Relaxed surfaces of Ca4P2O (I-42d)

Miller indices refer to the conventional cell with roughly a = 8.2 Å, c = 9.0 Å. A slab's termination, or an adsorbate's site, needn't be the most stable one. Unless it was free, the lattice is the bulk crystal's, which may come from another functional.

A (100) slab (48 Ca, 12 O and 24 P atoms), relaxed in r2SCAN+rVV10 with the first 32 atoms held:
84
Lattice="8.3114 0 0 0 17.964 0 0 0 27.487" pbc="T T F"
O 4.156 4.491 11.666
O 0 6.737 11.666
O 4.156 13.473 11.666
O 0 15.719 11.666
Ca 1.89 3.842 12.178
Ca 2.266 7.385 12.178
Ca 1.89 12.824 12.178
Ca 2.266 16.367 12.178
P 2.078 1.123 12.848
P 2.078 10.105 12.848
Ca 7.799 0.649 13.556
Ca 4.668 1.597 13.556
Ca 7.799 9.631 13.556
Ca 4.668 10.579 13.556
P 7.129 3.368 13.744
P 5.338 7.859 13.744
P 7.129 12.35 13.744
P 5.338 16.841 13.744
Ca 4.668 5.14 13.931
Ca 7.799 6.088 13.931
Ca 4.668 14.122 13.931
Ca 7.799 15.07 13.931
P 2.078 5.614 14.639
P 2.078 14.596 14.639
Ca 1.89 2.894 15.309
Ca 2.266 8.333 15.309
Ca 1.89 11.876 15.309
Ca 2.266 17.315 15.309
O 0 0 15.821
O 4.156 2.246 15.821
O 0 8.982 15.821
O 4.156 11.228 15.821
O 5.21 1.372 7.533
O 5.21 10.354 7.533
Ca 5.29 8.226 7.861
Ca 5.29 17.208 7.861
Ca 6.833 2.731 7.958
Ca 6.833 11.713 7.958
P 6.2 5.541 8.695
P 6.2 14.523 8.695
Ca 3.799 1.606 9.188
Ca 3.799 10.588 9.188
P 1.379 3.427 9.366
P 2.767 7.872 9.387
P 1.379 12.409 9.366
P 2.767 16.854 9.387
Ca 3.65 5.181 9.531
Ca 0.445 6.113 9.464
Ca 3.65 14.164 9.531
Ca 0.445 15.095 9.464
Ca 0.771 0.871 10.272
Ca 0.771 9.853 10.272
P 6.34 1.087 10.471
P 6.34 10.069 10.471
Ca 6.331 3.81 11.13
Ca 6.132 7.412 11.119
Ca 6.331 12.792 11.13
Ca 6.132 16.394 11.119
Ca 6.331 2.926 16.357
Ca 6.132 8.306 16.368
Ca 6.331 11.908 16.357
Ca 6.132 17.288 16.368
P 6.34 5.649 17.016
P 6.34 14.631 17.016
Ca 0.771 5.866 17.215
Ca 0.771 14.848 17.215
Ca 0.445 0.623 18.023
Ca 3.65 1.555 17.956
Ca 0.445 9.605 18.023
Ca 3.65 10.537 17.956
P 1.379 3.309 18.121
P 2.767 7.847 18.1
P 1.379 12.291 18.121
P 2.767 16.829 18.1
Ca 3.799 5.131 18.299
Ca 3.799 14.113 18.299
P 6.2 1.196 18.792
P 6.2 10.178 18.792
Ca 6.833 4.006 19.529
Ca 6.833 12.988 19.529
Ca 5.29 7.492 19.626
Ca 5.29 16.474 19.626
O 5.21 5.365 19.954
O 5.21 14.347 19.954

A (100) slab (24 Ca, 6 O and 12 P atoms), relaxed in r2SCAN+rVV10 with the first 14 atoms held:
42
Lattice="8.982 0 0 0 8.3114 0 0 0 26.8173" pbc="T T F"
Ca 1.597 6.046 11.666
Ca 5.14 6.421 11.666
O 2.246 0 12.178
O 4.491 4.156 12.178
Ca 5.14 1.89 12.69
Ca 1.597 2.266 12.69
P 7.859 2.078 13.36
Ca 7.385 4.668 14.068
Ca 8.333 7.799 14.068
P 1.123 5.338 14.256
P 5.614 7.129 14.256
Ca 3.842 4.668 14.444
Ca 2.894 7.799 14.444
P 3.368 2.078 15.152
Ca 0.707 1.594 7.536
Ca 6.029 2.562 7.536
Ca 0.76 5.993 8.601
Ca 5.977 6.474 8.601
O 6.091 4.274 8.72
O 0.646 8.193 8.72
P 3.368 6.234 9.303
P 5.55 1.133 9.868
P 1.187 3.022 9.868
Ca 2.701 0.424 9.977
Ca 4.035 3.732 9.977
Ca 8.314 0.523 10.483
Ca 7.404 3.633 10.483
P 7.859 6.234 10.977
Ca 6.107 1.876 15.868
Ca 0.63 2.28 15.868
O 8.915 0.046 16.213
O 6.803 4.109 16.213
Ca 0.649 6.133 16.913
Ca 6.088 6.334 16.913
P 3.368 6.234 17.089
Ca 3.174 0.462 18.099
Ca 3.563 3.693 18.099
Ca 8.316 0.466 18.502
Ca 7.402 3.689 18.502
P 5.671 1.505 18.556
P 1.066 2.651 18.556
P 7.859 6.234 19.189

A (100) slab (24 Ca, 6 O and 12 P atoms), relaxed in r2SCAN+rVV10 with the first 14 atoms held:
42
Lattice="8.982 0 0 0 8.3114 0 0 0 26.8173" pbc="T T F"
Ca 1.597 6.046 11.666
Ca 5.14 6.421 11.666
O 2.246 0 12.178
O 4.491 4.156 12.178
Ca 5.14 1.89 12.69
Ca 1.597 2.266 12.69
P 7.859 2.078 13.36
Ca 7.385 4.668 14.068
Ca 8.333 7.799 14.068
P 1.123 5.338 14.256
P 5.614 7.129 14.256
Ca 3.842 4.668 14.444
Ca 2.894 7.799 14.444
P 3.368 2.078 15.152
Ca 0.71 1.588 7.535
Ca 6.027 2.568 7.535
Ca 0.76 5.989 8.602
Ca 5.976 6.478 8.602
O 6.091 4.28 8.724
O 0.645 8.187 8.724
P 3.368 6.234 9.305
P 5.549 1.133 9.869
P 1.187 3.023 9.869
Ca 2.702 0.424 9.977
Ca 4.035 3.731 9.977
Ca 8.314 0.523 10.487
Ca 7.404 3.633 10.487
P 7.859 6.234 10.993
Ca 6.107 1.889 15.891
Ca 0.629 2.266 15.891
O 8.858 0.045 16.22
O 6.861 4.11 16.22
Ca 0.636 6.17 16.911
Ca 6.101 6.297 16.911
P 3.368 6.234 17.075
Ca 3.184 0.45 18.161
Ca 3.552 3.706 18.161
Ca 8.259 0.471 18.525
Ca 7.459 3.684 18.525
P 5.639 1.58 18.585
P 1.097 2.576 18.585
P 7.859 6.234 19.187

A (112) slab (32 Ca, 8 O and 16 P atoms), relaxed in r2SCAN+rVV10 with the first 20 atoms held:
56
Lattice="7.3965 0 0 0 11.754 0 0 0 28.7025" pbc="T T F"
P 2.701 3.572 12.263
P 6.399 5.244 12.263
P 0.009 0.633 13.032
P 3.707 8.182 13.032
Ca 1.354 10.055 13.464
Ca 5.053 10.514 13.464
Ca 0.568 3.913 14.056
Ca 4.266 4.903 14.056
Ca 2.902 1.699 14.647
Ca 6.601 7.117 14.647
O 4.857 2.939 15.324
O 1.159 5.877 15.324
Ca 6.236 0.974 15.561
Ca 2.538 7.841 15.561
P 7.37 9.449 15.832
P 3.672 11.121 15.832
P 0.98 2.305 16.601
P 4.679 6.51 16.601
Ca 6.024 4.178 17.032
Ca 2.326 4.637 17.032
Ca 0.871 1.555 7.826
Ca 4.57 7.261 7.826
Ca 4.097 0.569 8.456
Ca 0.399 8.247 8.456
P 5.277 9.715 8.71
P 1.579 10.854 8.71
O 2.601 2.235 8.91
O 6.299 6.581 8.91
P 6.109 2.343 9.217
P 2.411 6.473 9.217
Ca 3.708 4.008 9.615
Ca 0.01 4.807 9.615
Ca 3.201 9.754 10.599
Ca 6.899 10.816 10.599
Ca 1.999 1.274 10.975
Ca 5.697 7.541 10.975
O 0.202 8.839 11.786
O 3.901 11.731 11.786
Ca 5.276 2.055 11.889
Ca 1.578 6.761 11.889
Ca 5.181 9.688 17.524
Ca 1.482 10.882 17.524
Ca 3.942 1.212 18.255
Ca 0.243 7.604 18.255
O 5.898 0.142 18.68
O 2.2 8.673 18.68
Ca 7.248 2.041 19.094
Ca 3.55 6.775 19.094
P 4.83 3.654 19.538
P 1.132 5.162 19.538
P 1.852 0.405 20.329
P 5.55 8.411 20.329
Ca 2.842 9.57 20.527
Ca 6.54 11 20.527
Ca 2.582 3.189 20.922
Ca 6.28 5.627 20.922

A (101) slab (32 Ca, 8 O and 16 P atoms), relaxed in r2SCAN+rVV10 with the first 26 atoms held:
56
Lattice="7.3965 0 0 1.9428 13.751 0 0 0 27.2207" pbc="T T F"
P 5.427 3.849 11.428
P 2.701 10.725 11.428
Ca 4.658 1.241 11.625
Ca 1.931 8.116 11.625
Ca 0.595 2.335 12.031
Ca 5.265 9.21 12.031
Ca 6.993 5.917 12.269
Ca 4.266 12.793 12.269
O 6.612 0.532 12.848
Ca 3.294 5.071 12.783
O 3.886 7.408 12.848
Ca 7.964 11.946 12.783
P 2.736 1.737 13.61
P 7.406 8.612 13.61
Ca 5.629 3.485 14.438
O 7.584 4.896 14.373
Ca 2.902 10.36 14.438
O 4.857 11.772 14.373
Ca 0.383 0.359 14.951
Ca 5.053 7.235 14.951
Ca 1.354 6.843 15.189
Ca 6.024 13.718 15.189
Ca 1.566 3.34 15.595
Ca 6.236 10.216 15.595
P 3.707 5.017 15.793
P 8.377 11.893 15.793
P 5.137 4.654 7.488
Ca 7.258 6.196 8.302
Ca 3.91 0.106 8.515
Ca 3.707 6.821 8.767
O 2.538 8.757 8.818
Ca 6.736 2.915 8.968
Ca 4.194 10.165 9.115
Ca 8.113 9.885 9.288
O 5.528 1.126 9.42
Ca 3.441 3.514 9.369
P 6.04 8.16 9.636
P 1.769 1.174 9.737
Ca 8.913 13.344 10.062
P 1.647 5.374 10.443
P 6.366 11.913 10.458
P 6.181 1.912 16.692
P 3.607 8.965 16.844
P 7.333 7.445 17.378
Ca 6.487 4.828 17.508
P 2.587 0.445 17.673
Ca 8.396 9.863 17.842
O 1.343 3.927 17.872
Ca 3.811 3.034 17.974
Ca 4.358 11.463 17.955
Ca 7.24 13.148 18.051
O 6.475 11.069 18.18
Ca 2.343 5.891 18.257
Ca 0.646 2.124 18.739
Ca 5.213 7.743 18.954
P 4.669 5.124 19.631

A (001) slab (48 Ca, 12 O and 24 P atoms), relaxed in r2SCAN+rVV10 with the first 30 atoms held:
84
Lattice="8.3114 0 0 0 16.6227 0 0 0 28.493" pbc="T T F"
O 4.156 4.156 12.001
O 4.156 12.467 12.001
Ca 4.668 1.89 12.65
Ca 3.643 6.421 12.65
Ca 4.668 10.201 12.65
Ca 3.643 14.733 12.65
P 2.078 1.182 13.124
P 6.234 7.129 13.124
P 2.078 9.493 13.124
P 6.234 15.441 13.124
Ca 7.799 1.89 13.598
Ca 0.512 6.421 13.598
Ca 7.799 10.201 13.598
Ca 0.512 14.733 13.598
O 0 4.156 14.247
O 0 12.467 14.247
Ca 2.266 3.643 14.895
Ca 6.046 4.668 14.895
Ca 2.266 11.955 14.895
Ca 6.046 12.979 14.895
P 5.338 2.078 15.369
P 2.974 6.234 15.369
P 5.338 10.389 15.369
P 2.974 14.545 15.369
Ca 2.266 0.512 15.843
Ca 6.046 7.799 15.843
Ca 2.266 8.824 15.843
Ca 6.046 16.11 15.843
O 0 0 16.492
O 0 8.311 16.492
Ca 8.074 1.997 8.226
Ca 0.345 14.468 8.318
Ca 0.318 5.315 8.438
Ca 7.916 11.231 8.353
P 2.171 3.26 8.548
P 2.218 11.689 8.548
P 5.988 5.189 8.589
P 6.153 13.359 8.598
O 0.067 16.575 8.659
Ca 3.565 6.2 9.062
Ca 4.629 10.617 9.146
Ca 4.634 2.249 9.156
Ca 3.725 14.458 9.156
O 4.179 0.042 9.759
O 4.104 8.389 9.876
Ca 1.787 0.475 10.253
Ca 6.328 7.761 10.342
Ca 6.614 16.156 10.271
Ca 1.864 8.916 10.397
P 1.15 6.306 10.828
P 7.18 10.317 10.808
P 7.128 2.16 10.89
P 1.241 14.525 10.958
Ca 1.908 3.655 11.35
Ca 6.305 4.676 11.344
Ca 1.972 11.991 11.37
Ca 6.419 12.969 11.396
Ca 7.921 2.152 17.131
Ca 0.394 6.157 17.138
Ca 7.699 10.623 17.144
Ca 0.618 14.329 17.133
P 1.954 11.309 17.528
P 6.37 13.604 17.535
P 2.222 2.851 17.707
P 6.09 5.469 17.698
Ca 4.848 2.206 18.124
Ca 3.468 6.108 18.134
Ca 4.512 10.794 18.202
Ca 3.808 14.143 18.194
O 3.892 8.384 18.637
O 4.44 16.544 18.626
Ca 6.707 16.085 19.249
Ca 1.624 8.852 19.266
Ca 2.394 0.305 19.424
Ca 5.95 8.011 19.42
O 4.154 12.462 19.805
P 7.265 2.131 19.919
P 1.036 6.188 19.921
P 7.423 10.199 19.943
P 0.908 14.747 19.932
Ca 1.423 3.539 20.17
Ca 6.876 4.774 20.167
Ca 1.969 12.26 20.177
Ca 6.333 12.675 20.19

A (213) slab (40 Ca, 10 O and 20 P atoms), relaxed in r2SCAN+rVV10 with the first 25 atoms held:
70
Lattice="7.3965 0 0 -2.7268 17.9885 0 0 0 27.2163" pbc="T T F"
P 0.009 3.706 11.877
Ca 4.266 8.093 12.033
Ca 0.568 7.123 12.23
Ca -0.796 10.38 12.173
P 3.672 14.54 12.54
Ca 5.053 1.955 12.672
P 0.98 17.572 12.711
Ca 1.354 1.505 12.763
Ca 2.538 11.272 12.926
P -0.026 12.901 12.872
O 1.159 9.3 13.083
Ca 2.902 5.07 13.248
O 4.857 6.419 13.666
P 4.679 10.174 14.209
Ca 6.236 4.541 14.288
Ca 1.539 14.561 14.365
Ca 3.874 16.849 14.505
Ca 5.237 13.591 14.561
P 3.672 3.019 14.872
P 0.98 6.052 15.043
Ca 2.326 8.423 15.003
Ca 6.024 7.974 15.094
P -0.026 1.381 15.204
Ca -0.189 17.74 15.258
O -1.568 15.768 15.415
Ca 1.913 15.46 7.652
P -0.116 4.05 8.081
Ca 0.693 6.48 8.343
P 2.488 17.944 8.381
Ca 5.745 10.104 8.914
Ca -2.429 16.74 8.903
O 3.438 14.853 9.078
P -0.248 14.989 9.352
Ca 6.746 1.847 9.606
Ca 3.149 0.753 10.012
Ca 2.016 3.884 9.977
O 0.03 10.918 9.973
P -1.016 7.799 10.144
Ca 1.523 9.281 10.071
Ca 4.77 13.469 10.124
Ca 5.383 4.894 10.156
Ca 1.183 12.746 10.216
O 0.959 0.444 10.413
P 3.646 10.938 10.382
P 2.682 6.516 10.495
Ca 2.293 16.041 10.675
O 3.864 2.808 10.856
Ca -0.951 15.609 12.013
Ca 0.251 11.542 15.655
O 2.225 12.642 15.82
Ca 1.313 3.518 16.445
Ca 3.604 10.841 16.625
P 2.048 16.291 16.761
Ca 5.357 2.312 16.89
Ca 4.017 5.37 16.977
Ca -0.657 15.219 17.32
O 6.098 4.459 17.361
P 1.17 9.408 17.373
P -1.808 12.635 17.537
Ca 2.966 13.82 17.478
Ca -0.078 6.447 17.56
P 4.861 8.045 17.656
Ca 4.478 17.75 17.838
O -0.92 17.133 18.246
Ca -1.054 10.164 18.655
P 1.924 5.065 18.941
Ca 2.638 7.74 19.134
Ca 0.931 17.754 19.077
P 5.778 1.413 19.509
Ca 6.745 3.9 19.505
